Relaxed structures from a DFT study of OH on Se's site in free-standing monolayer 2H-MoSe2

They can include metastable forms and reference structures, such as a clean host or a free molecule. Learned potentials proposed many of the starting structures, and made any amorphous part.

A slab (HMo36OSe71, charge +2, net moment 1 μB), relaxed in r2SCAN+rVV10:
109
Lattice="19.822 0 0 -9.911 17.1663 0 0 0 19" pbc="T T F"
Se -0.001 1.907 7.591
Se 3.308 1.926 7.692
Se 6.607 1.912 7.733
Se 9.91 1.913 7.741
Se 13.218 1.916 7.731
Se 16.517 1.923 7.689
Se -1.667 4.763 7.69
Se 1.67 4.759 7.689
Se 4.961 4.772 7.73
Se 8.263 4.773 7.745
Se 11.562 4.769 7.744
Se 14.859 4.772 7.733
Se -3.308 7.622 7.73
Se -0.002 7.628 7.717
Se 3.312 7.625 7.734
Se 6.613 7.627 7.744
Se 9.909 7.63 7.749
Se 13.213 7.631 7.744
Se -4.962 10.488 7.74
Se -1.652 10.489 7.735
Se 1.656 10.485 7.732
Se 4.958 10.488 7.742
Se 8.263 10.488 7.744
Se 11.562 10.485 7.745
Se -3.306 13.348 7.734
Se 6.617 13.346 7.733
Se 9.91 13.344 7.731
Se -6.612 13.35 7.732
Se -0.002 13.352 7.734
Se 3.31 13.352 7.732
Se -8.272 16.199 7.692
Se -4.958 16.213 7.714
Se -1.65 16.218 7.734
Se 1.654 16.213 7.734
Se 4.956 16.214 7.719
Se 8.276 16.202 7.689
Mo 0.001 0.046 9.308
Mo 3.28 0.015 9.35
Mo 16.548 0.013 9.35
Mo -1.613 2.839 9.307
Mo 1.611 2.837 9.308
Mo 0.005 5.69 9.35
Mo 6.594 0.001 9.386
Mo 9.915 0.003 9.395
Mo 13.224 0.01 9.386
Mo 4.941 2.864 9.385
Mo 8.254 2.865 9.4
Mo 11.569 2.859 9.4
Mo 14.887 2.86 9.384
Mo -3.295 5.706 9.384
Mo 3.294 5.704 9.384
Mo 6.603 5.718 9.403
Mo 9.915 5.722 9.408
Mo 13.214 5.723 9.402
Mo -4.949 8.577 9.4
Mo -1.655 8.571 9.386
Mo 1.651 8.57 9.386
Mo 4.96 8.578 9.4
Mo 8.257 8.585 9.408
Mo 11.563 8.58 9.408
Mo -6.612 11.45 9.4
Mo -3.308 11.439 9.395
Mo 0.006 11.44 9.392
Mo 3.303 11.446 9.395
Mo 6.613 11.444 9.4
Mo 9.913 11.448 9.403
Mo -4.963 14.314 9.386
Mo -1.656 14.31 9.392
Mo 1.656 14.303 9.392
Mo 4.968 14.31 9.386
Mo 8.269 14.324 9.385
Mo 11.553 14.316 9.385
O -0.002 1.908 10.441
Se 3.24 1.912 11.009
Se 6.589 1.905 11.048
Se 16.586 1.91 11.01
Se -1.621 4.71 11.009
Se 1.623 4.706 11.011
Se 14.878 4.761 11.05
Se -0.002 7.594 11.03
Se 3.297 7.613 11.048
Se -1.648 10.482 11.048
Se -6.615 13.369 11.049
Se -3.311 13.355 11.048
Se -0.002 13.352 11.049
Se 6.619 13.366 11.048
Se -4.987 16.23 11.033
Se -1.659 16.219 11.049
Se 1.663 16.214 11.048
Se 4.986 16.231 11.029
Se -8.295 16.265 11.008
Se 8.298 16.27 11.012
Se 9.91 1.907 11.058
Se 13.236 1.909 11.051
Se 4.941 4.761 11.053
Se 8.257 4.767 11.064
Se 11.568 4.763 11.065
Se -3.293 7.61 11.051
Se 6.604 7.625 11.065
Se 9.909 7.63 11.069
Se 13.222 7.629 11.064
Se -4.957 10.49 11.058
Se 1.652 10.478 11.05
Se 4.953 10.491 11.057
Se 8.261 10.497 11.065
Se 11.564 10.493 11.064
Se 3.314 13.359 11.05
Se 9.91 13.366 11.052
H -0.001 1.908 11.409

A slab (HMo36OSe71, charge +1), relaxed in r2SCAN+rVV10:
109
Lattice="19.822 0 0 -9.911 17.1663 0 0 0 19" pbc="T T F"
Se 0.001 1.906 7.594
Se 3.308 1.925 7.696
Se 6.606 1.914 7.736
Se 9.911 1.912 7.742
Se 13.217 1.915 7.734
Se 16.516 1.925 7.694
Se -1.668 4.762 7.694
Se 1.67 4.762 7.695
Se 4.962 4.771 7.735
Se 8.261 4.771 7.745
Se 11.561 4.771 7.744
Se 14.861 4.772 7.733
Se -3.309 7.624 7.735
Se 0.001 7.627 7.721
Se 3.31 7.624 7.736
Se 6.611 7.629 7.745
Se 9.911 7.629 7.748
Se 13.212 7.629 7.745
Se -4.96 10.488 7.743
Se -1.654 10.487 7.736
Se 1.655 10.487 7.736
Se 4.961 10.487 7.742
Se 8.262 10.487 7.745
Se 11.562 10.487 7.745
Se -6.614 13.348 7.736
Se 3.308 13.35 7.735
Se 6.616 13.348 7.735
Se 9.912 13.343 7.734
Se -3.307 13.35 7.737
Se 0 13.351 7.737
Se -8.272 16.2 7.696
Se -4.956 16.213 7.721
Se -1.653 16.216 7.736
Se 1.653 16.216 7.735
Se 4.958 16.213 7.719
Se 8.274 16.2 7.694
Mo 0.001 0.046 9.31
Mo -1.611 2.838 9.309
Mo 1.612 2.838 9.31
Mo 3.278 0.015 9.354
Mo 6.597 0.005 9.388
Mo 9.912 0.002 9.395
Mo 13.226 0.006 9.386
Mo 16.546 0.015 9.352
Mo 4.938 2.862 9.387
Mo 8.255 2.863 9.4
Mo 11.569 2.863 9.399
Mo 14.885 2.861 9.385
Mo -3.295 5.706 9.386
Mo 0.001 5.691 9.353
Mo 3.296 5.705 9.387
Mo 6.606 5.721 9.402
Mo 9.912 5.722 9.406
Mo 13.217 5.72 9.401
Mo -1.651 8.57 9.387
Mo 1.652 8.57 9.387
Mo 4.956 8.577 9.4
Mo 8.26 8.582 9.406
Mo 11.563 8.582 9.406
Mo 14.867 8.577 9.4
Mo -3.306 11.442 9.396
Mo 0.001 11.439 9.392
Mo 3.307 11.442 9.395
Mo 6.613 11.446 9.399
Mo 9.911 11.446 9.402
Mo 13.21 11.447 9.4
Mo -8.268 14.319 9.387
Mo -4.966 14.311 9.388
Mo -1.655 14.307 9.393
Mo 1.656 14.307 9.392
Mo 4.967 14.311 9.386
Mo 8.27 14.32 9.386
O 0 1.908 10.439
Se 3.238 1.912 11.012
Se 6.591 1.908 11.049
Se 13.233 1.908 11.047
Se 16.585 1.911 11.01
Se -1.623 4.709 11.01
Se 1.623 4.709 11.011
Se 14.878 4.761 11.05
Se -3.295 7.613 11.048
Se 0.001 7.595 11.031
Se 3.296 7.614 11.048
Se -1.65 10.481 11.048
Se 1.652 10.481 11.047
Se -6.616 13.366 11.049
Se -3.31 13.356 11.048
Se 0.001 13.351 11.048
Se 3.312 13.357 11.047
Se 6.617 13.366 11.047
Se -4.984 16.229 11.032
Se -1.659 16.216 11.048
Se 1.661 16.216 11.047
Se 4.986 16.229 11.029
Se -8.295 16.267 11.011
Se 8.296 16.267 11.01
Se 9.912 1.907 11.055
Se 4.945 4.762 11.051
Se 8.257 4.766 11.062
Se 11.567 4.766 11.061
Se 6.605 7.627 11.062
Se 9.912 7.629 11.064
Se 13.218 7.627 11.061
Se -4.955 10.49 11.056
Se 4.956 10.49 11.055
Se 8.259 10.494 11.062
Se 11.563 10.493 11.062
Se 9.911 13.363 11.051
H 0.002 1.913 11.406

A slab (HMo36OSe71, net moment 1 μB), relaxed in r2SCAN+rVV10:
109
Lattice="19.822 0 0 -9.911 17.1663 0 0 0 19" pbc="T T F"
Se 0.002 1.938 7.612
Se 3.337 1.913 7.69
Se 6.619 1.909 7.743
Se 13.204 1.91 7.743
Se 16.488 1.914 7.691
Se -1.665 4.771 7.707
Se 1.665 4.77 7.708
Se 4.969 4.768 7.744
Se 14.854 4.769 7.743
Se -3.31 7.623 7.749
Se 0 7.636 7.728
Se 3.31 7.623 7.749
Se -1.654 10.49 7.747
Se 1.655 10.49 7.747
Se -3.303 13.348 7.746
Se 0.001 13.349 7.747
Se 3.305 13.348 7.746
Se -6.612 13.353 7.747
Se 6.613 13.353 7.747
Se 9.911 13.351 7.747
Se -8.27 16.21 7.704
Se -4.947 16.208 7.73
Se -1.648 16.211 7.746
Se 1.649 16.211 7.746
Se 4.949 16.208 7.73
Se 8.27 16.209 7.703
Se 9.912 1.908 7.752
Se 8.264 4.771 7.758
Se 11.559 4.771 7.758
Se 6.612 7.63 7.759
Se 9.911 7.632 7.763
Se 13.21 7.631 7.759
Se -4.96 10.489 7.756
Se 4.961 10.489 7.756
Se 8.262 10.491 7.759
Se 11.56 10.491 7.759
Mo -0.001 0.049 9.315
Mo 1.68 2.83 9.314
Mo 18.146 2.833 9.313
Mo 3.291 0.009 9.361
Mo 6.606 0.001 9.396
Mo 9.912 -0.001 9.406
Mo 13.217 0.002 9.396
Mo 16.533 0.01 9.361
Mo 4.955 2.852 9.393
Mo 8.262 2.86 9.411
Mo 11.562 2.86 9.41
Mo 14.869 2.853 9.393
Mo -0.001 5.713 9.363
Mo 3.305 5.701 9.394
Mo 6.609 5.719 9.412
Mo 9.911 5.724 9.418
Mo 13.214 5.72 9.412
Mo 16.517 5.701 9.394
Mo -1.647 8.577 9.397
Mo 1.647 8.577 9.397
Mo 4.957 8.579 9.411
Mo 8.26 8.586 9.419
Mo 11.563 8.587 9.419
Mo 14.865 8.58 9.411
Mo -3.305 11.444 9.406
Mo 0 11.441 9.404
Mo 3.305 11.444 9.407
Mo -6.613 11.45 9.411
Mo 6.613 11.45 9.412
Mo 9.911 11.451 9.414
Mo -8.267 14.328 9.395
Mo -4.957 14.309 9.397
Mo -1.653 14.304 9.403
Mo 1.655 14.304 9.403
Mo 4.958 14.309 9.397
Mo 8.268 14.328 9.395
O 0.002 1.923 10.423
Se 3.268 1.9 11.03
Se 16.557 1.902 11.029
Se -1.629 4.71 11.011
Se 1.628 4.709 11.011
Se 0 7.603 11.042
Se -4.976 16.224 11.038
Se 4.978 16.225 11.038
Se -8.294 16.278 11.017
Se 8.293 16.277 11.019
Se 6.6 1.903 11.058
Se 9.912 1.903 11.067
Se 13.224 1.904 11.058
Se 4.949 4.755 11.056
Se 8.258 4.765 11.071
Se 11.565 4.765 11.071
Se 14.873 4.755 11.056
Se -3.295 7.611 11.053
Se 3.295 7.61 11.053
Se 6.604 7.627 11.071
Se 9.911 7.632 11.076
Se 13.219 7.627 11.071
Se -4.955 10.492 11.065
Se -1.651 10.483 11.058
Se 1.651 10.483 11.059
Se 4.956 10.491 11.065
Se 8.26 10.499 11.073
Se 11.563 10.499 11.073
Se 0.001 13.35 11.059
Se -6.615 13.372 11.056
Se -3.308 13.355 11.059
Se 3.309 13.355 11.059
Se 6.616 13.372 11.056
Se 9.911 13.374 11.058
Se -1.657 16.212 11.058
Se 1.658 16.212 11.058
H 0.005 1.917 11.388

A slab (HMo36OSe71, net moment 1 μB), relaxed in r2SCAN+rVV10:
109
Lattice="19.822 0 0 -9.911 17.1663 0 0 0 19" pbc="T T F"
Se 0.001 1.897 7.607
Se 3.312 1.924 7.703
Se 16.512 1.924 7.704
Se -1.668 4.773 7.696
Se 1.669 4.774 7.695
Se 4.962 4.778 7.744
Se 14.862 4.777 7.745
Se -3.308 7.632 7.742
Se 0 7.637 7.727
Se 3.309 7.633 7.741
Se -1.653 10.494 7.743
Se 1.654 10.494 7.743
Se -6.609 13.348 7.743
Se 6.61 13.347 7.742
Se 9.911 13.344 7.738
Se -3.302 13.352 7.745
Se 0 13.355 7.746
Se 3.303 13.352 7.745
Se -8.254 16.199 7.7
Se -4.947 16.212 7.728
Se -1.648 16.217 7.747
Se 1.649 16.217 7.746
Se 4.948 16.213 7.728
Se 8.254 16.198 7.699
Se 6.606 1.916 7.75
Se 9.912 1.915 7.758
Se 13.217 1.916 7.751
Se 8.261 4.773 7.759
Se 11.562 4.773 7.759
Se 6.611 7.632 7.756
Se 9.912 7.63 7.761
Se 13.212 7.631 7.757
Se -4.957 10.491 7.751
Se 4.958 10.491 7.75
Se 8.26 10.488 7.754
Se 11.563 10.488 7.755
Mo -0.001 0.006 9.305
Mo -1.625 2.861 9.314
Mo 1.628 2.862 9.312
Mo 3.298 0.017 9.362
Mo 6.603 -0.001 9.398
Mo 9.911 0.002 9.408
Mo 13.22 -0.001 9.398
Mo 16.525 0.017 9.362
Mo 4.935 2.869 9.395
Mo 8.254 2.866 9.412
Mo 11.569 2.866 9.412
Mo 14.888 2.869 9.396
Mo -3.292 5.717 9.392
Mo 0 5.701 9.356
Mo 3.293 5.717 9.391
Mo 6.605 5.724 9.412
Mo 9.911 5.724 9.418
Mo 13.218 5.724 9.412
Mo -4.954 8.582 9.408
Mo -1.651 8.58 9.393
Mo 1.652 8.58 9.393
Mo 4.954 8.583 9.407
Mo 8.259 8.585 9.416
Mo 11.564 8.585 9.416
Mo -6.608 11.446 9.407
Mo -3.303 11.445 9.403
Mo 0 11.444 9.4
Mo 3.304 11.445 9.403
Mo 6.609 11.446 9.407
Mo 9.911 11.448 9.407
Mo -8.265 14.316 9.388
Mo -4.959 14.311 9.394
Mo -1.652 14.309 9.402
Mo 1.653 14.309 9.402
Mo 4.96 14.311 9.394
Mo 8.265 14.316 9.388
O 0.001 1.932 10.427
Se 3.238 1.912 11.018
Se 16.585 1.912 11.018
Se -1.621 4.721 11.018
Se 1.622 4.721 11.017
Se 0.001 7.603 11.033
Se -4.977 16.227 11.04
Se 4.978 16.227 11.039
Se -8.29 16.262 11.01
Se 8.29 16.261 11.011
Se 6.587 1.908 11.054
Se 9.911 1.91 11.066
Se 13.236 1.908 11.055
Se 4.939 4.769 11.056
Se 8.254 4.769 11.072
Se 11.569 4.769 11.072
Se 14.883 4.769 11.057
Se -3.292 7.621 11.055
Se 3.293 7.621 11.054
Se 6.603 7.631 11.069
Se 9.911 7.633 11.074
Se 13.22 7.631 11.07
Se -4.953 10.494 11.063
Se -1.65 10.485 11.055
Se 1.651 10.485 11.055
Se 4.954 10.494 11.062
Se 8.259 10.498 11.067
Se 11.563 10.498 11.068
Se -6.615 13.367 11.052
Se -3.309 13.358 11.056
Se 0 13.353 11.057
Se 3.31 13.358 11.055
Se 6.616 13.367 11.052
Se 9.911 13.369 11.05
Se -1.657 16.216 11.06
Se 1.658 16.216 11.06
H 0.002 1.949 11.393

A slab (HMo36OSe71, net moment 1 μB), relaxed in r2SCAN+rVV10:
109
Lattice="19.822 0 0 -9.911 17.1663 0 0 0 19" pbc="T T F"
Se 0.004 1.912 7.523
Se 3.304 1.925 7.667
Se 6.608 1.914 7.714
Se 9.913 1.911 7.726
Se 13.217 1.914 7.715
Se 16.521 1.927 7.668
Se -1.668 4.756 7.67
Se 1.669 4.758 7.669
Se 4.966 4.774 7.71
Se 8.263 4.771 7.731
Se 11.562 4.771 7.731
Se 14.858 4.774 7.71
Se -3.308 7.626 7.715
Se 0.001 7.629 7.696
Se 3.31 7.625 7.715
Se 6.612 7.63 7.732
Se 9.912 7.629 7.738
Se 13.212 7.63 7.732
Se -4.958 10.487 7.727
Se -1.653 10.489 7.719
Se 1.656 10.489 7.719
Se 4.961 10.488 7.727
Se 8.262 10.486 7.732
Se 11.563 10.485 7.732
Se -6.612 13.347 7.713
Se -3.304 13.348 7.718
Se 3.307 13.349 7.719
Se 6.615 13.348 7.715
Se 9.912 13.337 7.709
Se 0.002 13.351 7.719
Se -8.279 16.202 7.669
Se -4.954 16.211 7.694
Se -1.65 16.214 7.717
Se 1.653 16.214 7.718
Se 4.957 16.211 7.695
Se 8.28 16.202 7.669
Mo 3.281 0.013 9.322
Mo 16.543 0.013 9.323
Mo 0.001 0.097 9.267
Mo -1.572 2.813 9.269
Mo 1.58 2.817 9.271
Mo 0.001 5.694 9.324
Mo 6.597 0.003 9.365
Mo 9.912 0.001 9.377
Mo 13.227 0.003 9.366
Mo 4.939 2.868 9.358
Mo 8.255 2.86 9.382
Mo 11.57 2.86 9.383
Mo 14.884 2.869 9.358
Mo 3.303 5.704 9.358
Mo 6.605 5.719 9.385
Mo 9.912 5.721 9.393
Mo 13.219 5.72 9.385
Mo 16.52 5.706 9.359
Mo -4.951 8.578 9.384
Mo -1.648 8.571 9.367
Mo 1.65 8.571 9.367
Mo 4.954 8.578 9.384
Mo 8.26 8.582 9.393
Mo 11.565 8.582 9.394
Mo -6.608 11.449 9.383
Mo -3.304 11.442 9.378
Mo 0.001 11.44 9.375
Mo 3.306 11.442 9.379
Mo 6.611 11.449 9.384
Mo 9.912 11.446 9.385
Mo -4.963 14.312 9.365
Mo -1.653 14.306 9.374
Mo 1.656 14.306 9.375
Mo 4.966 14.312 9.366
Mo 8.277 14.311 9.358
Mo 11.55 14.31 9.357
O 0.009 1.913 10.498
Se 3.223 1.907 10.98
Se 6.582 1.906 11.025
Se 9.912 1.905 11.038
Se 13.243 1.907 11.026
Se 16.604 1.908 10.98
Se -1.611 4.692 10.979
Se 1.613 4.694 10.98
Se 4.94 4.758 11.03
Se 8.254 4.763 11.045
Se 11.57 4.763 11.046
Se 14.884 4.759 11.03
Se -3.289 7.607 11.028
Se 0.001 7.589 11.007
Se 3.292 7.606 11.026
Se 6.602 7.625 11.046
Se 13.223 7.626 11.046
Se -4.952 10.491 11.039
Se -1.649 10.479 11.029
Se 1.651 10.479 11.029
Se 4.955 10.491 11.039
Se 8.26 10.496 11.046
Se 11.565 10.497 11.046
Se -6.618 13.373 11.026
Se -3.311 13.358 11.028
Se 0.001 13.351 11.03
Se 3.314 13.358 11.029
Se 6.622 13.374 11.026
Se 9.913 13.368 11.03
Se -4.99 16.232 11.005
Se -1.661 16.216 11.028
Se 1.664 16.216 11.028
Se 4.992 16.232 11.006
Se -8.305 16.284 10.977
Se 8.306 16.285 10.979
Se 9.912 7.628 11.052
H 0.023 1.917 11.477

A slab (HMo36OSe71, net moment 1 μB), relaxed in r2SCAN+rVV10:
109
Lattice="19.822 0 0 -9.911 17.1663 0 0 0 19" pbc="T T F"
Se 0.006 1.912 7.52
Se 3.304 1.925 7.671
Se 6.607 1.913 7.716
Se 9.912 1.911 7.725
Se 13.218 1.914 7.712
Se 16.523 1.927 7.666
Se -1.666 4.757 7.668
Se 1.669 4.758 7.67
Se 4.965 4.773 7.71
Se 8.262 4.77 7.728
Se 11.562 4.771 7.726
Se 14.859 4.775 7.706
Se -3.307 7.626 7.712
Se 0.001 7.63 7.695
Se 3.31 7.625 7.714
Se 6.611 7.629 7.728
Se 9.912 7.629 7.731
Se 13.213 7.631 7.726
Se -4.957 10.489 7.724
Se -1.652 10.49 7.718
Se 1.655 10.489 7.718
Se 4.96 10.488 7.724
Se 8.262 10.487 7.727
Se 11.564 10.487 7.727
Se -6.611 13.349 7.714
Se 3.307 13.35 7.717
Se 6.615 13.349 7.712
Se 9.914 13.339 7.707
Se -3.304 13.35 7.719
Se 0.001 13.352 7.72
Se -8.278 16.204 7.671
Se -4.954 16.212 7.697
Se -1.651 16.215 7.719
Se 1.653 16.215 7.717
Se 4.958 16.213 7.693
Se 8.281 16.204 7.668
Mo 3.282 0.013 9.325
Mo 16.544 0.014 9.321
Mo 0.001 0.1 9.267
Mo -1.57 2.814 9.268
Mo 1.578 2.817 9.272
Mo 0.001 5.696 9.323
Mo 6.597 0.003 9.368
Mo 9.913 0.002 9.378
Mo 13.228 0.004 9.364
Mo 4.94 2.869 9.36
Mo 8.255 2.861 9.381
Mo 11.57 2.861 9.379
Mo 14.885 2.871 9.355
Mo 3.304 5.704 9.359
Mo 6.605 5.72 9.382
Mo 9.912 5.722 9.387
Mo 13.219 5.721 9.379
Mo 16.519 5.707 9.355
Mo -4.951 8.579 9.379
Mo -1.648 8.571 9.365
Mo 1.65 8.571 9.366
Mo 4.954 8.579 9.381
Mo 8.26 8.583 9.388
Mo 11.565 8.583 9.387
Mo -6.608 11.449 9.381
Mo -3.304 11.443 9.378
Mo 0.002 11.441 9.375
Mo 3.307 11.443 9.377
Mo 6.611 11.449 9.379
Mo 9.913 11.447 9.381
Mo -4.963 14.313 9.368
Mo -1.653 14.307 9.376
Mo 1.656 14.307 9.374
Mo 4.966 14.313 9.364
Mo 8.277 14.311 9.356
Mo 11.55 14.311 9.357
O 0.003 1.917 10.5
Se 3.222 1.908 10.982
Se 6.583 1.908 11.026
Se 9.914 1.906 11.036
Se 13.243 1.908 11.022
Se 16.604 1.91 10.978
Se -1.612 4.694 10.978
Se 1.613 4.696 10.981
Se 4.942 4.76 11.03
Se 8.256 4.765 11.042
Se 11.57 4.765 11.04
Se 14.882 4.761 11.026
Se -3.29 7.608 11.024
Se 0.001 7.59 11.007
Se 3.293 7.608 11.025
Se 6.603 7.627 11.042
Se 9.913 7.629 11.045
Se 13.222 7.626 11.04
Se -4.953 10.49 11.036
Se -1.649 10.479 11.028
Se 1.652 10.48 11.028
Se 4.956 10.492 11.036
Se 8.26 10.496 11.041
Se 11.565 10.496 11.041
Se -6.619 13.373 11.026
Se -3.311 13.358 11.029
Se 0.002 13.352 11.031
Se 3.315 13.359 11.027
Se 6.622 13.374 11.023
Se 9.913 13.367 11.028
Se -4.989 16.232 11.009
Se -1.66 16.217 11.029
Se 1.665 16.217 11.027
Se 4.993 16.233 11.005
Se -8.305 16.285 10.979
Se 8.306 16.285 10.978
H 0.009 1.925 11.48

A slab (HMo36OSe71, charge +1), relaxed in HSE06:
109
Lattice="19.6876 0 0 -9.8438 17.05 0 0 0 19" pbc="T T F"
Se 0 1.894 7.604
Se 3.284 1.912 7.702
Se 6.562 1.901 7.74
Se 9.844 1.899 7.748
Se 13.125 1.901 7.74
Se 16.404 1.912 7.702
Se -1.657 4.729 7.702
Se 1.657 4.729 7.702
Se 4.929 4.74 7.738
Se 14.759 4.74 7.738
Se -3.287 7.574 7.74
Se 0 7.576 7.726
Se 3.288 7.573 7.74
Se -4.926 10.416 7.748
Se -1.643 10.417 7.741
Se 1.643 10.417 7.741
Se 4.926 10.416 7.748
Se -6.569 13.257 7.74
Se -3.284 13.259 7.741
Se 0 13.261 7.742
Se 3.284 13.259 7.741
Se 6.569 13.257 7.74
Se 9.844 13.253 7.738
Se -8.217 16.091 7.702
Se -4.923 16.103 7.726
Se -1.641 16.106 7.741
Se 1.641 16.106 7.741
Se 4.923 16.103 7.726
Se 8.217 16.091 7.702
Se 8.205 4.739 7.75
Se 11.482 4.739 7.75
Se 6.567 7.578 7.75
Se 9.844 7.577 7.755
Se 13.121 7.578 7.75
Se 8.205 10.415 7.75
Se 11.483 10.415 7.75
Mo 0 0.045 9.312
Mo -1.601 2.818 9.312
Mo 1.601 2.818 9.312
Mo 3.256 0.014 9.353
Mo 6.553 0.005 9.385
Mo 9.844 0.002 9.393
Mo 13.135 0.005 9.385
Mo 16.432 0.014 9.353
Mo 4.905 2.842 9.383
Mo 8.198 2.844 9.398
Mo 11.489 2.844 9.398
Mo 14.783 2.842 9.383
Mo -3.274 5.668 9.383
Mo 0 5.654 9.353
Mo 3.274 5.668 9.383
Mo 6.561 5.682 9.4
Mo 9.844 5.683 9.405
Mo 13.127 5.682 9.4
Mo -1.641 8.513 9.385
Mo 1.641 8.513 9.385
Mo 4.922 8.519 9.398
Mo 8.203 8.525 9.405
Mo 11.484 8.525 9.405
Mo 14.766 8.519 9.398
Mo -3.284 11.365 9.393
Mo 0 11.362 9.39
Mo 3.284 11.365 9.393
Mo 6.567 11.369 9.398
Mo 9.844 11.368 9.4
Mo 13.12 11.369 9.398
Mo -8.212 14.222 9.383
Mo -4.932 14.213 9.385
Mo -1.644 14.21 9.39
Mo 1.644 14.21 9.39
Mo 4.932 14.213 9.385
Mo 8.213 14.222 9.383
O 0 1.894 10.434
Se 3.222 1.898 11.003
Se 6.546 1.895 11.039
Se 9.844 1.894 11.046
Se 13.142 1.895 11.039
Se 16.466 1.898 11.003
Se -1.614 4.682 11.003
Se 1.614 4.682 11.003
Se 4.912 4.73 11.041
Se 14.776 4.73 11.041
Se 0 7.546 11.022
Se -3.273 7.562 11.039
Se 3.274 7.562 11.039
Se -4.922 10.419 11.046
Se -1.64 10.41 11.039
Se 1.64 10.41 11.039
Se 4.922 10.419 11.046
Se -6.572 13.275 11.039
Se -3.288 13.266 11.039
Se 0 13.261 11.039
Se 3.289 13.266 11.039
Se 6.572 13.275 11.039
Se 9.844 13.272 11.041
Se -4.949 16.118 11.022
Se -1.649 16.106 11.039
Se 1.649 16.106 11.039
Se 4.949 16.118 11.022
Se -8.236 16.152 11.003
Se 8.236 16.152 11.003
Se 8.2 4.734 11.053
Se 11.488 4.734 11.053
Se 6.559 7.575 11.053
Se 9.844 7.577 11.057
Se 13.128 7.575 11.053
Se 8.203 10.423 11.053
Se 11.485 10.423 11.053
H -0.001 1.895 11.396

A slab (HMo36OSe71, net moment 1 μB), relaxed in HSE06:
109
Lattice="19.6876 0 0 -9.8438 17.05 0 0 0 19" pbc="T T F"
Se 0 1.94 7.625
Se 3.327 1.894 7.688
Se 6.579 1.893 7.746
Se 13.11 1.893 7.746
Se 16.362 1.894 7.689
Se -1.651 4.738 7.721
Se 1.652 4.738 7.721
Se 4.935 4.735 7.747
Se 14.753 4.735 7.747
Se 0 7.588 7.731
Se -3.281 13.256 7.75
Se 3.282 13.256 7.749
Se -8.217 16.108 7.716
Se -4.912 16.095 7.736
Se -1.637 16.098 7.749
Se 1.637 16.098 7.749
Se 4.913 16.095 7.736
Se 8.218 16.108 7.716
Se 9.844 1.893 7.754
Se 8.208 4.737 7.759
Se 11.48 4.737 7.759
Se -3.287 7.571 7.752
Se 3.288 7.571 7.752
Se 6.567 7.578 7.761
Se 9.844 7.58 7.764
Se 13.121 7.578 7.761
Se -4.927 10.418 7.758
Se -1.643 10.418 7.751
Se 1.644 10.418 7.751
Se 4.928 10.418 7.758
Se 8.206 10.421 7.761
Se 11.482 10.421 7.761
Se -6.569 13.263 7.751
Se 0 13.257 7.751
Se 6.57 13.263 7.751
Se 9.844 13.264 7.751
Mo 0 0.063 9.321
Mo 1.697 2.796 9.318
Mo 17.992 2.796 9.319
Mo 3.274 0.009 9.364
Mo 6.564 -0.001 9.394
Mo 13.124 -0.001 9.394
Mo 16.414 0.009 9.364
Mo 4.927 2.829 9.39
Mo 8.207 2.839 9.406
Mo 11.481 2.839 9.406
Mo 14.761 2.829 9.39
Mo 0 5.69 9.367
Mo 3.287 5.666 9.391
Mo 6.566 5.679 9.407
Mo 9.844 5.684 9.412
Mo 13.122 5.679 9.407
Mo 16.401 5.666 9.391
Mo -1.638 8.519 9.395
Mo 1.638 8.519 9.395
Mo 4.923 8.522 9.407
Mo 8.204 8.528 9.413
Mo 11.484 8.528 9.413
Mo 14.765 8.522 9.407
Mo -6.568 11.374 9.407
Mo -3.283 11.366 9.403
Mo 0 11.363 9.401
Mo 3.283 11.366 9.403
Mo 6.568 11.374 9.407
Mo 9.844 11.375 9.409
Mo -8.211 14.232 9.393
Mo -4.924 14.209 9.394
Mo -1.641 14.205 9.4
Mo 1.642 14.205 9.4
Mo 4.925 14.209 9.394
Mo 8.211 14.232 9.393
Mo 0 17.046 9.402
O 0 1.929 10.414
Se 3.268 1.881 11.036
Se 6.561 1.888 11.048
Se 13.127 1.888 11.048
Se 16.42 1.88 11.036
Se -1.622 4.682 11.002
Se 1.622 4.682 11.001
Se 4.919 4.722 11.045
Se 14.769 4.723 11.045
Se -3.275 7.56 11.044
Se 0 7.56 11.04
Se 3.275 7.56 11.044
Se -1.641 10.412 11.049
Se 1.641 10.412 11.049
Se -6.571 13.281 11.047
Se -3.285 13.263 11.049
Se 0 13.257 11.049
Se 3.286 13.263 11.049
Se 6.572 13.281 11.047
Se 9.844 13.283 11.048
Se -4.937 16.11 11.031
Se -1.644 16.1 11.049
Se 1.645 16.1 11.049
Se 4.938 16.11 11.031
Se -8.235 16.168 11.01
Se 8.235 16.168 11.01
Se 9.844 1.888 11.056
Se 8.203 4.732 11.06
Se 11.485 4.732 11.06
Se 6.56 7.575 11.059
Se 9.844 7.579 11.063
Se 13.128 7.575 11.059
Se -4.923 10.42 11.054
Se 4.923 10.42 11.054
Se 8.204 10.427 11.061
Se 11.484 10.427 11.061
H 0 1.921 11.375
